Relaxed structures: Fd-3m MgAl2O4(100) on Cmcm Sr3Sn2O7(100)

1 cell of MgAl2O4(100) on 1 of Sr3Sn2O7(100), with [01-1] along [001]; the film is strained by +1.6% and +0.1% in the plane and −0.9% along its normal. The learned potential PET-MAD placed the film on the substrate, for up to three pairs of terminations. DFT then relaxed up to 6 Å on each side of the interface, with the rest of the substrate held and the rest of the film rigid, and the same atoms of each slab alone.

The interface (18 Al, 9 Mg, 64 O, 8 Sn and 12 Sr atoms), relaxed in r2SCAN+rVV10:
111
Lattice="5.7091 0 0 0 5.7909 0 0 0 51.2" pbc="T T F"
O 1.438 1.78 6.529
O 4.27 4.007 6.529
Sr 4.271 1.554 6.749
Sr 1.43 4.234 6.75
O 5.701 0.005 8.273
O 2.845 5.782 8.286
Sn 1.426 1.437 8.527
Sn 4.282 4.35 8.528
O 0.005 2.9 8.837
O 2.86 2.887 8.845
O 1.421 1.052 10.547
O 4.282 4.738 10.546
Sr 4.281 1.466 10.557
Sr 1.431 4.325 10.556
O 0 2.896 12.267
O 2.854 2.896 12.267
Sn 1.427 1.442 12.563
Sn 4.282 4.349 12.563
O 0 0 12.805
O 2.854 0 12.805
Sr 4.282 1.51 14.378
Sr 1.427 4.281 14.378
O 1.427 1.758 14.589
O 4.282 4.033 14.589
O 4.282 1.137 16.761
O 1.427 4.654 16.761
Sr 1.427 1.386 16.973
Sr 4.282 4.405 16.973
O 0 2.896 18.545
O 2.854 2.896 18.545
Sn 4.282 1.453 18.788
Sn 1.427 4.338 18.788
O 0 0 19.083
O 2.854 0 19.083
Sr 1.475 1.434 20.794
O 4.244 1.82 20.821
O 1.391 3.953 20.788
Sr 4.309 4.356 20.8
O 0.083 0.097 22.489
O 2.912 5.688 22.559
Sn 1.379 4.329 22.786
Sn 4.26 1.456 22.859
O 2.671 2.76 23.004
O 5.539 3.062 23.056
Sr 1.301 1.3 24.595
Sr 4.047 4.406 24.602
O 4.453 1.115 24.862
O 1.496 4.735 24.866
O 2.417 2.63 26.17
Al 1.223 3.812 26.376
O 5.217 3.876 26.547
Mg 4.035 2.187 27.05
O 1.098 0.365 28.105
O 3.965 0.472 28.304
O 1.24 3.784 28.271
Al 5.355 4.897 28.287
O 3.88 3.703 28.556
Al 2.523 5.057 28.581
Mg 1.21 2.028 29.193
O 5.266 5.016 30.223
Al 4.056 0.692 30.346
O 2.748 2.096 30.446
O 5.323 2.105 30.411
Al 4.015 3.541 30.364
O 2.751 5.085 30.363
Mg 1.118 5.008 31.382
O 4.033 3.389 32.249
O 4.041 0.829 32.251
Al 2.61 2.109 32.347
Al 5.464 2.109 32.348
O 1.186 0.83 32.446
O 1.179 3.388 32.446
Mg 4.036 5.004 33.331
O 2.447 2.114 34.25
Al 1.182 0.661 34.344
O 5.625 2.106 34.251
Al 1.181 3.557 34.345
O 2.447 5.008 34.437
O 5.625 5.001 34.437
Mg 4.035 2.109 35.357
O 1.179 0.493 36.242
O 1.186 3.725 36.243
Al 2.61 5.005 36.34
Al 5.465 5.005 36.339
O 4.033 0.493 36.439
O 4.041 3.725 36.438
Mg 1.182 2.108 37.324
O 2.771 5.001 38.243
O 5.302 5.009 38.242
Al 4.035 0.661 38.337
Al 4.037 3.557 38.336
O 2.77 2.106 38.429
O 5.301 2.113 38.43
Mg 1.178 5.065 39.342
O 4.036 0.826 40.249
O 4.029 3.392 40.224
Al 2.633 2.088 40.343
Al 5.472 2.128 40.317
O 1.264 3.407 40.351
O 1.192 0.864 40.477
Mg 3.885 4.993 41.328
O 5.64 2.251 42.15
Al 1.238 3.63 42.155
O 2.454 2.168 42.414
O 5.564 4.894 42.358
Al 1.091 0.75 42.467
O 2.301 5.088 42.499
Mg 4.285 2.2 43.584
Al 5.106 5.032 44.087
O 0.013 0.819 44.183
O 4.406 3.69 44.728

The strained slab of Fd-3m MgAl2O4(100) alone (18 Al, 9 Mg and 36 O atoms), relaxed in r2SCAN+rVV10:
63
Lattice="5.7091 0 0 0 5.7909 0 0 0 32" pbc="T T F"
O 2.45 2.481 6.604
O 5.277 3.878 7.138
Al 1.141 3.262 7.21
Mg 3.936 2.377 7.743
O 1.092 0.324 8.836
Al 5.364 4.91 8.872
O 3.965 0.491 8.955
O 1.268 3.659 8.961
O 3.89 3.729 9.193
Al 2.522 5.049 9.201
Mg 1.189 1.947 9.964
O 5.262 4.999 10.874
Al 4.053 0.673 10.993
Al 4.016 3.548 11.024
O 2.745 5.066 11
O 2.757 2.09 11.113
O 5.305 2.096 11.087
Mg 1.115 4.991 12.033
O 4.035 0.818 12.913
O 4.028 3.377 12.911
Al 2.605 2.098 13.009
Al 5.459 2.098 13.01
O 1.181 0.818 13.107
O 1.173 3.377 13.108
Mg 4.031 4.993 13.993
O 2.442 2.102 14.912
O 5.62 2.094 14.913
Al 1.177 0.65 15.005
Al 1.176 3.545 15.006
O 2.442 4.997 15.099
O 5.62 4.99 15.098
Mg 4.03 2.097 16.018
O 1.174 0.481 16.903
O 1.181 3.713 16.905
Al 2.604 4.993 17.002
Al 5.46 4.993 17.001
O 4.028 0.481 17.1
O 4.036 3.714 17.1
Mg 1.177 2.097 17.985
O 2.765 4.99 18.905
O 5.297 4.998 18.904
Al 4.03 0.65 18.999
Al 4.031 3.545 18.998
O 2.765 2.094 19.091
O 5.296 2.101 19.091
Mg 1.173 5.053 20.003
O 4.031 0.814 20.911
O 4.024 3.381 20.886
Al 2.628 2.076 21.004
Al 5.467 2.116 20.979
O 1.259 3.396 21.013
O 1.187 0.852 21.138
Mg 3.88 4.982 21.99
O 5.635 2.239 22.811
Al 1.233 3.619 22.817
O 5.559 4.883 23.019
Al 1.086 0.738 23.129
O 2.449 2.156 23.076
O 2.296 5.077 23.161
Mg 4.28 2.189 24.246
Al 5.101 5.021 24.749
O 0.008 0.808 24.844
O 4.401 3.678 25.39
